Relaxed structures from a DFT study of the etch step (*Si)(*SiH)SiF2 + F(g) → (*SiH)SiF3 + *Si• (F• breaking the Si-Si back bond; once the site has reacted with 1 HF) on Si(110), with one H on each top Si atom

They can include metastable forms and reference structures, such as a clean host or a free molecule. Learned potentials proposed many of the starting structures, and made any amorphous part.

A slab (F2H24Si60), relaxed in r2SCAN+rVV10 with the first 24 atoms held:
86
Lattice="11.531 0 0 0 10.8715 0 0 0 25" pbc="T T F"
H 0 0.874 6
H 3.844 0.874 6
H 7.687 0.874 6
H 1.922 3.203 6
H 5.766 3.203 6
H 9.609 3.203 6
H 0 6.309 6
H 3.844 6.309 6
H 7.687 6.309 6
H 1.922 8.639 6
H 5.766 8.639 6
H 9.609 8.639 6
Si 0 0 7.214
Si 3.844 0 7.214
Si 7.687 0 7.214
Si 1.922 4.077 7.214
Si 5.766 4.077 7.214
Si 9.609 4.077 7.214
Si 0 5.436 7.214
Si 3.844 5.436 7.214
Si 7.687 5.436 7.214
Si 1.922 9.513 7.214
Si 5.766 9.513 7.214
Si 9.609 9.513 7.214
Si 3.852 1.365 9.125
Si 7.684 1.362 9.135
Si 11.515 1.375 9.115
Si 1.923 2.709 9.121
Si 9.598 2.726 9.127
Si 0.003 6.79 9.124
Si 3.851 6.791 9.123
Si 7.686 6.784 9.138
Si 9.61 8.143 9.121
Si 1.924 8.152 9.124
Si 5.771 8.154 9.128
Si 5.765 2.731 9.157
Si 3.857 0.013 11.045
Si 11.508 0.031 11.032
Si 1.928 4.06 11.039
Si 0.006 5.411 11.028
Si 3.838 5.43 11.04
Si 5.781 9.525 11.037
Si 9.612 9.499 11.034
Si 1.901 9.578 10.993
Si 5.767 4.061 11.124
Si 9.607 4.06 11.064
Si 7.684 5.416 11.062
Si 7.708 10.87 11.053
Si 3.752 6.933 12.837
Si 0.009 6.793 12.915
Si 9.6 8.099 12.925
Si 5.749 8.158 12.94
Si 1.849 8.252 12.895
Si 3.86 1.339 12.992
Si 7.731 1.293 13.019
Si 0.009 1.36 12.977
Si 1.945 2.71 12.968
Si 9.618 2.718 13.003
Si 7.651 6.764 12.981
Si 5.81 2.655 13.052
H 5.015 4.971 14.352
Si 3.718 5.63 14.732
Si 0.057 5.467 14.842
Si 9.657 9.415 14.841
Si 1.959 4.11 14.852
Si 9.684 4.128 14.895
Si 7.747 5.456 14.944
Si 1.917 9.523 14.867
Si 5.765 9.469 14.877
Si 7.739 10.724 14.902
Si 3.857 10.834 14.895
Si 11.518 10.843 14.874
Si 6.196 3.696 15.157
F 7.147 2.641 15.929
H 0.071 6.35 16.048
H 3.964 6.37 15.998
H 9.706 8.533 16.047
H 1.905 8.585 16.03
H 3.862 0.842 16.103
H 11.466 0.832 16.095
H 2.023 3.305 16.105
H 9.752 3.281 16.12
H 7.757 6.355 16.137
H 5.733 8.564 16.065
H 7.825 0.548 16.208
F 5.02 3.692 16.264

A slab (F3H24Si60, net moment 1 μB), relaxed in r2SCAN+rVV10 with the first 24 atoms held:
87
Lattice="11.531 0 0 0 10.8715 0 0 0 25" pbc="T T F"
H 0 0.874 6
H 3.844 0.874 6
H 7.687 0.874 6
H 1.922 3.203 6
H 5.766 3.203 6
H 9.609 3.203 6
H 0 6.309 6
H 3.844 6.309 6
H 7.687 6.309 6
H 1.922 8.639 6
H 5.766 8.639 6
H 9.609 8.639 6
Si 0 0 7.214
Si 3.844 0 7.214
Si 7.687 0 7.214
Si 1.922 4.077 7.214
Si 5.766 4.077 7.214
Si 9.609 4.077 7.214
Si 0 5.436 7.214
Si 3.844 5.436 7.214
Si 7.687 5.436 7.214
Si 1.922 9.513 7.214
Si 5.766 9.513 7.214
Si 9.609 9.513 7.214
Si 3.846 1.358 9.131
Si 7.688 1.358 9.133
Si 11.523 1.36 9.126
Si 1.92 2.714 9.126
Si 5.766 2.717 9.124
Si 9.605 2.721 9.126
Si 0 6.794 9.127
Si 3.847 6.799 9.119
Si 7.688 6.789 9.146
Si 9.609 8.15 9.131
Si 1.921 8.152 9.123
Si 5.771 8.154 9.13
Si 1.925 4.079 11.038
Si 5.761 4.082 11.044
Si 9.611 4.08 11.044
Si 0.002 5.437 11.047
Si 3.84 5.442 11.031
Si 1.914 9.524 11.028
Si 3.85 10.862 11.046
Si 11.523 10.869 11.04
Si 7.684 5.429 11.081
Si 5.778 9.51 11.052
Si 9.608 9.491 11.062
Si 7.698 10.867 11.051
Si 1.943 2.713 12.948
Si 5.777 2.655 12.884
Si 9.624 2.713 12.948
Si 3.812 6.837 12.916
Si 1.896 8.184 12.946
Si 3.851 1.345 12.974
Si 0.017 1.363 12.951
Si 7.706 1.353 12.981
Si 7.644 6.766 13.029
Si 11.53 6.791 12.97
Si 9.589 8.131 12.996
Si 5.751 8.164 12.984
Si 0.01 0.012 14.865
Si 1.983 4.064 14.86
Si 9.715 4.051 14.862
H 5.066 4.813 14.883
Si 0.078 5.405 14.864
Si 3.773 5.549 14.85
Si 1.92 9.53 14.872
Si 5.769 9.528 14.897
Si 9.626 9.538 14.883
Si 3.846 10.865 14.896
Si 7.696 10.866 14.897
Si 7.996 5.627 15.086
H 8.619 6.679 15.949
H 3.683 6.456 16.025
H 0.005 0.888 16.076
H 3.838 0.88 16.098
H 7.704 0.868 16.107
H 1.991 3.211 16.085
H 9.722 3.163 16.062
H 0.048 6.259 16.09
H 1.9 8.643 16.074
H 5.775 8.637 16.098
H 9.669 8.713 16.125
F 6.147 3.145 16.359
Si 6.748 4.563 16.738
F 5.606 5.368 17.477
F 7.825 4.272 17.863

A slab (F3H24Si60, net moment 1 μB), relaxed in r2SCAN+rVV10 with the first 24 atoms held:
87
Lattice="11.531 0 0 0 10.8715 0 0 0 25" pbc="T T F"
H 0 0.874 6
H 3.844 0.874 6
H 7.687 0.874 6
H 1.922 3.203 6
H 5.766 3.203 6
H 9.609 3.203 6
H 0 6.31 6
H 3.844 6.31 6
H 7.687 6.31 6
H 1.922 8.639 6
H 5.766 8.639 6
H 9.609 8.639 6
Si 0 0 7.214
Si 3.844 0 7.214
Si 7.687 0 7.214
Si 1.922 4.077 7.214
Si 5.766 4.077 7.214
Si 9.609 4.077 7.214
Si 0 5.436 7.214
Si 3.844 5.436 7.214
Si 7.687 5.436 7.214
Si 1.922 9.513 7.214
Si 5.766 9.513 7.214
Si 9.609 9.513 7.214
Si 3.846 1.358 9.131
Si 7.689 1.358 9.133
Si 11.523 1.361 9.126
Si 1.92 2.714 9.126
Si 5.766 2.717 9.125
Si 9.605 2.722 9.126
Si 0 6.794 9.127
Si 3.847 6.8 9.119
Si 7.688 6.789 9.146
Si 1.922 8.152 9.123
Si 5.771 8.154 9.13
Si 9.608 8.15 9.131
Si 1.925 4.079 11.039
Si 5.761 4.083 11.045
Si 9.611 4.08 11.044
Si 0.002 5.438 11.048
Si 3.84 5.443 11.031
Si 1.914 9.524 11.029
Si 3.85 10.862 11.046
Si 11.524 10.869 11.04
Si 7.684 5.43 11.081
Si 5.778 9.51 11.052
Si 9.609 9.492 11.062
Si 7.698 10.867 11.052
Si 1.942 2.713 12.948
Si 5.776 2.654 12.884
Si 3.813 6.837 12.916
Si 1.896 8.184 12.947
Si 3.85 1.344 12.974
Si 0.016 1.363 12.951
Si 7.706 1.353 12.982
Si 9.624 2.714 12.95
Si 0 6.791 12.972
Si 7.646 6.768 13.027
Si 9.591 8.132 12.996
Si 5.752 8.164 12.983
Si 3.777 5.544 14.847
Si 0.01 0.012 14.865
Si 1.985 4.062 14.86
Si 9.715 4.051 14.864
H 5.07 4.81 14.875
Si 0.08 5.403 14.866
Si 1.92 9.53 14.873
Si 5.769 9.526 14.897
Si 9.626 9.539 14.883
Si 3.847 10.864 14.896
Si 7.696 10.865 14.897
Si 8.002 5.633 15.084
H 8.629 6.686 15.943
H 3.691 6.446 16.025
H 0.007 0.888 16.075
H 3.838 0.879 16.098
H 7.703 0.867 16.107
H 1.998 3.21 16.086
H 9.716 3.165 16.065
H 0.051 6.258 16.091
H 1.9 8.644 16.076
H 5.776 8.635 16.099
H 9.667 8.713 16.126
F 6.146 3.173 16.383
Si 6.752 4.592 16.746
F 5.615 5.416 17.472
F 7.827 4.309 17.876
